Relaxed structures: amorphous Co37Fe30P22Nb11

A learned potential made each cell by melting and quenching, and DFT then relaxed it at 0 K.

A cell of the glass, with its volume free (37 Co, 30 Fe, 11 Nb and 22 P atoms), relaxed in r2SCAN:
100
Lattice="10.6307 0 0 0 10.6307 0 0 0 10.6307" pbc="T T T"
P 8.942 5.408 0.003
Co 10.16 1.552 0.096
Fe 4.767 5.164 0.148
Fe 2.593 3.832 0.334
Nb 6.828 6.731 0.263
Co 3.314 1.335 0.489
Co 8.01 8.977 0.495
Co 5.646 9.343 0.519
Co 10.317 9.673 0.722
Co 1.385 7.93 0.988
Fe 10.573 3.998 1.142
P 8.48 0.283 1.214
Fe 8.11 2.422 1.201
P 6.254 3.87 1.381
P 1.529 5.762 1.402
Fe 5.902 1.376 1.588
Nb 9.704 7.094 1.732
P 4.224 10.397 1.744
Co 1.454 2.164 1.804
Fe 2.063 10.013 1.892
Co 4.268 3.205 2.027
Co 8.241 4.843 2.039
Co 3.557 5.506 2.154
Nb 4.179 7.95 2.158
P 6.838 8.201 2.258
Fe 10.327 0.713 2.62
P 0.262 9.011 2.822
Fe 6.025 5.687 2.914
Co 8.668 9.394 2.864
Fe 3.329 1.402 3.135
Fe 9.604 2.96 3.262
Fe 5.92 10.066 3.316
Fe 7.861 1.018 3.432
Co 6.846 3.2 3.367
Nb 1.884 4.142 3.559
P 10.079 5.359 3.556
Co 8.015 6.95 3.694
Nb 1.663 7.115 3.676
P 1.064 1.846 4.094
P 4.077 6.247 4.152
Co 4.464 3.974 4.356
Fe 5.994 7.875 4.463
Co 8.249 4.7 4.639
Nb 1.681 10.124 4.568
Fe 5.784 1.53 4.798
P 4.041 10.553 4.758
Co 3.632 8.37 4.916
Fe 10.086 8.441 4.969
Co 7.854 9.446 5.087
Fe 9.72 0.468 5.201
Co 10.62 3.356 5.382
Fe 3.363 2.02 5.548
Co 8.258 2.248 5.479
Co 0.478 5.693 5.514
P 6.552 3.591 5.591
Fe 6.094 5.872 5.759
Fe 8.709 6.682 5.891
Co 5.593 9.891 6.009
Co 2.348 3.986 6.162
Fe 3.464 6.044 6.307
Co 1.184 1.598 6.398
Fe 1.534 7.902 6.385
Co 9.104 4.419 6.823
P 4.734 7.999 6.752
Fe 4.755 3.716 6.85
Fe 6.991 8.06 6.867
P 0.514 10.091 6.872
Nb 7.644 0.267 7.231
Nb 3.107 10.191 7.219
Fe 9.325 8.706 7.328
Fe 5.299 1.325 7.358
Fe 9.762 2.138 7.472
Co 10.42 6.613 7.578
Co 0.701 4.217 7.711
Co 7.245 3.1 7.78
P 1.881 6.267 8.16
Co 5.447 6.613 8.334
Co 3.297 7.882 8.337
Nb 2.847 2.353 8.371
Nb 7.975 6.024 8.354
Co 5.428 9.361 8.544
Co 0.816 0.771 8.631
Co 3.399 4.77 8.592
P 5.732 4.541 8.67
P 7.559 8.8 8.983
Nb 0.983 8.744 9.067
Co 9.452 3.752 9.3
Co 9.189 10.359 9.265
P 4.466 0.596 9.361
P 8.305 1.922 9.368
P 0.829 2.998 9.641
Fe 9.499 7.659 9.819
Fe 0.454 5.737 9.915
Fe 6.692 0.534 9.959
Co 4.913 2.814 10.006
P 4.641 7.672 10.094
Co 7.213 4.047 10.152
Fe 3.234 9.455 10.297
Co 2.816 6.529 10.383
P 1.385 0.269 10.616

A cell of the glass, with its volume free (37 Co, 30 Fe, 11 Nb and 22 P atoms), relaxed in r2SCAN:
100
Lattice="10.6191 0 0 0 10.6191 0 0 0 10.6191" pbc="T T T"
Co 5.026 0.942 0.081
P 6.593 2.703 0.313
Fe 2.379 1.936 0.381
Co 10.474 2.572 0.527
Fe 4.389 3.301 0.467
Fe 4.22 6.064 0.535
P 9.474 0.46 0.6
Fe 1.592 6.971 0.686
P 10.04 6.51 0.907
Co 2.911 10.308 1
Fe 7.205 10.051 1.178
Nb 8.731 4.468 1.4
Co 8.215 1.971 1.473
P 6.527 5.917 1.454
Fe 8.11 7.516 1.455
Co 9.852 9.087 1.474
Co 5.732 7.905 1.756
P 1.389 9.001 1.822
Co 0.602 4.908 1.879
P 1.293 2.796 2.141
Co 3.406 7.974 2.149
Fe 4.935 10.003 2.067
Co 0.826 0.639 2.217
Co 6.384 3.866 2.158
Fe 3.039 3.958 2.255
Co 3.613 1.456 2.425
P 2.588 5.981 2.473
Co 6.18 1.432 2.793
Fe 8.934 0.303 3.085
Co 4.801 5.809 3.055
Fe 10.056 2.824 3.33
P 4.694 3.241 3.338
Fe 0.916 7.213 3.342
P 7.854 2.885 3.508
P 8.907 8.284 3.503
Fe 7.013 9.455 3.538
Fe 7.114 6.637 3.689
Co 0.143 9.42 3.772
Nb 2.703 9.848 3.783
Fe 9.523 5.296 4.02
Fe 5.047 8.171 4.024
P 5.05 0.171 4.188
Fe 1.315 4.746 4.272
Nb 2.184 2.222 4.436
Fe 3.014 6.952 4.619
Fe 6.285 4.336 4.724
Co 0.03 0.883 4.883
Co 3.65 4.481 4.908
Co 4.924 2.107 5.179
Nb 7.405 0.952 5.253
Co 9.722 7.354 5.285
Co 9.035 9.607 5.511
P 0.136 3.205 5.568
Co 8.489 3.445 5.603
P 1.103 6.503 5.618
Fe 5.21 6.355 5.718
Fe 7.168 8.084 5.753
Co 3.337 0.148 5.929
Co 7.723 5.77 5.864
Fe 1.125 9.149 5.937
Co 5.655 9.775 5.916
P 3.809 8.531 6.139
Co 10.017 5.244 6.517
P 3.409 2.319 6.649
P 6.44 2.943 6.593
P 9.589 0.694 6.873
Co 4.671 4.193 7.03
Nb 1.918 4.388 7.074
Nb 1.428 1.033 7.508
Co 0.617 7.149 7.543
Fe 7.673 9.989 7.555
Co 7.956 1.885 7.693
Co 10.077 3.065 7.659
Fe 3.537 6.628 7.709
Nb 8.699 7.345 7.801
Co 5.466 8.248 7.815
Co 10.299 9.426 7.847
Nb 5.136 0.556 7.887
Fe 8.078 4.521 7.916
Fe 2.572 9.203 7.886
Fe 6.14 5.993 8.059
Co 5.947 2.847 8.823
Fe 3.366 2.585 8.867
P 4.281 4.725 9.095
Co 9.844 1.123 9.153
P 0.986 2.882 9.247
P 1.885 7.452 9.224
Nb 10.551 5.158 9.254
P 3.102 0.311 9.432
P 6.342 9.576 9.473
Fe 7.428 0.934 9.783
Co 8.515 3.226 9.794
Co 10.274 7.713 9.757
Co 8.596 9.379 9.789
Co 8.315 6.018 9.942
Fe 6.463 7.425 10.101
Nb 0.86 9.867 10.072
Co 6.264 4.835 10.231
Nb 4.041 8.629 10.2
Fe 2.303 4.612 10.376

A cell of the glass, with its volume free (37 Co, 30 Fe, 11 Nb and 22 P atoms), relaxed in r2SCAN:
100
Lattice="10.6418 0 0 0 10.6418 0 0 0 10.6418" pbc="T T T"
Fe 5.646 10.122 0.023
P 7.478 6.236 0.162
Co 9.403 7.745 0.173
Nb 2.045 7.158 0.325
Co 2.942 2.716 0.413
Nb 7.159 1.986 0.556
P 4.6 8.081 0.744
Co 10.548 5.699 0.86
P 9.383 3.24 1.009
Fe 5.315 5.938 0.998
Co 5.054 3.559 1.185
Co 9.582 1.052 1.289
Fe 0.393 9.664 1.329
Fe 2.994 4.813 1.446
Co 6.842 8.141 1.358
Fe 4.603 1.122 1.52
Co 7.329 4.43 1.695
Co 2.068 0.864 1.798
Co 0.852 3.208 1.766
Co 3.102 9.245 1.775
P 8.778 9.008 1.926
Fe 7.221 0.009 2.166
Fe 8.461 6.489 2.259
Co 3.742 6.812 2.584
Co 3.101 2.868 2.839
Co 9.688 4.57 2.826
Co 1.142 5.747 2.819
P 1.758 7.849 2.781
P 6.321 2.461 2.885
Fe 5.362 9.293 2.899
Co 10.276 7.809 2.961
P 0.424 1.378 3.109
P 3.536 0.079 3.331
Nb 8.734 2.336 3.374
Fe 5.12 4.436 3.428
Fe 6.079 6.628 3.394
Fe 9.516 10.334 3.503
Fe 1.251 9.879 3.685
P 2.89 4.918 3.773
Co 4.792 1.638 4.12
Fe 7.663 4.973 4.155
Co 0.989 3.713 4.293
Nb 7.771 8.401 4.255
Fe 3.327 8.592 4.304
Co 7.049 0.581 4.435
Fe 2.251 1.327 4.616
Fe 9.92 5.982 4.56
Co 6.724 3.037 5.147
Fe 4.261 6.352 5.061
Co 10.368 1.293 5.234
P 5.392 8.369 5.161
Co 10.171 8.379 5.349
Fe 9.446 3.638 5.44
Nb 1.703 6.511 5.372
Nb 3.676 3.496 5.625
P 8.817 10.259 5.598
P 1.661 9.2 5.763
Fe 3.89 10.441 5.755
Co 6.097 5.209 5.924
Co 8.09 6.523 6.007
P 5.555 1.508 6.119
P 1.366 2.593 6.195
Fe 6.471 10.058 6.354
Fe 8.199 1.602 6.634
Co 0.536 4.662 6.857
P 10.058 6.592 6.874
Fe 3.539 8.178 6.907
Co 6.129 7.577 7.12
Co 3.96 5.556 7.255
Co 0.843 8.115 7.442
Co 10.467 2.215 7.572
Co 5.339 3.399 7.586
Nb 8.277 4.175 7.579
Nb 1.722 0.153 7.656
Nb 8.704 8.807 7.661
Fe 4.639 0.694 7.938
P 5.896 5.65 8.148
Nb 2.584 3.213 8.316
Fe 2.017 6.089 8.267
P 5.59 9.348 8.302
P 9.738 0.356 8.48
Fe 7.989 6.471 8.593
Co 7.211 0.263 8.738
P 6.966 2.415 8.68
P 2.435 8.432 8.876
P 10.576 3.866 8.956
Fe 10.402 6.298 9.103
Co 4.491 7.512 9.211
P 3.136 1.047 9.544
Fe 0.142 9.194 9.457
Co 9.019 2.154 9.567
Co 6.985 8.339 9.61
Fe 4.006 4.908 9.718
Fe 4.984 2.258 9.811
Co 6.423 4.405 9.841
Co 8.82 4.626 10.136
Nb 0.741 1.553 10.201
Co 1.579 4.607 10.226
Co 2.212 9.975 10.403
Fe 8.532 10.1 10.512

A cell of the glass, with its volume free (37 Co, 30 Fe, 11 Nb and 22 P atoms), relaxed in r2SCAN:
100
Lattice="10.634 0 0 0 10.634 0 0 0 10.634" pbc="T T T"
Co 3.638 2.719 0.493
Co 7.404 1.136 0.585
Fe 5.746 7.094 0.667
Fe 1.012 1.888 0.752
Co 9.698 6.301 0.765
Fe 9.732 0.353 0.912
Co 10.519 3.917 0.92
Fe 5.495 9.519 1.129
P 8.008 7.708 1.184
Co 4.225 5.069 1.277
Nb 2.929 7.824 1.303
Co 6.376 3.306 1.375
P 8.658 2.787 1.493
P 1.075 5.921 1.461
Fe 0.099 8.34 1.722
Fe 7.422 5.478 1.851
Co 7.949 9.673 1.915
Co 4.978 1.021 1.987
Co 1.285 10.367 2.043
Fe 1.994 3.937 2.345
P 3.449 10.064 2.383
P 4.422 3.108 2.52
Fe 2.577 1.631 2.61
P 4.739 6.747 2.709
Co 9.913 4.986 2.945
Fe 6.548 7.951 2.988
Fe 8.156 1.047 3.112
Co 9.087 7.45 3.137
Nb 10.527 2.27 3.294
Co 9.932 10.028 3.281
P 6.248 10.412 3.348
Co 7.935 3.651 3.422
Fe 1.05 6.816 3.443
Co 5.656 4.696 3.495
Co 3.101 5.642 3.612
Co 6.025 2.209 3.974
Fe 2.761 8.564 4.078
Co 1.277 0.147 4.587
Nb 4.016 0.508 4.633
Co 3.827 3.279 4.598
Nb 7.527 6.007 4.591
Fe 8.068 9.138 4.725
P 1.987 2.168 4.844
P 9.972 6.212 4.879
Co 4.931 6.646 4.946
P 8.275 2.281 5.03
Fe 5.573 8.908 4.99
Nb 1.216 4.488 5.143
Co 9.547 0.554 5.298
Nb 0.088 8.563 5.287
Fe 6.916 0.519 5.645
Fe 9.297 4.138 5.561
Co 2.265 6.885 5.657
Fe 6.606 3.75 5.843
P 3.586 5.13 5.819
Co 2.298 9.342 6.428
Co 5.186 2.07 6.536
Co 0.704 2.043 6.633
P 6.431 6.761 6.604
Fe 8.593 7.7 6.781
P 4.767 10.36 6.822
P 0.416 10.555 6.849
Fe 3.055 3.092 6.948
Co 0.017 6.176 6.97
Co 6.598 9.006 7.123
Nb 4.185 7.809 7.225
Fe 8.693 2.094 7.289
Co 8.804 10.058 7.33
P 10.466 3.857 7.462
Fe 5.096 4.701 7.59
P 1.803 7.42 7.688
Fe 2.603 0.576 7.824
Nb 8.057 5.046 7.846
Fe 2.223 5.232 7.88
Co 6.648 0.61 7.981
Co 0.155 8.668 8.024
Fe 6.06 6.967 8.729
Co 4.238 2.024 8.773
P 9.648 6.953 8.795
Nb 6.706 2.803 9.039
Co 4.683 10.213 8.963
Co 0.141 0.444 9.052
Co 2.515 8.946 9.124
Nb 1.579 2.763 9.152
P 8.528 0.593 9.299
Co 10.549 4.969 9.307
P 3.825 4.103 9.406
Fe 9.517 2.646 9.546
Co 3.724 6.321 9.591
Nb 7.047 9.225 9.809
P 4.507 8.319 9.893
Fe 7.89 6.593 9.956
Fe 1.109 7.068 10.016
Fe 5.965 4.967 10.175
Fe 9.535 8.805 10.189
P 5.331 1.092 10.448
Fe 2.857 0.451 10.491
Co 8.296 4.375 10.552
Co 2.092 4.778 10.595
P 1.025 9.602 10.564
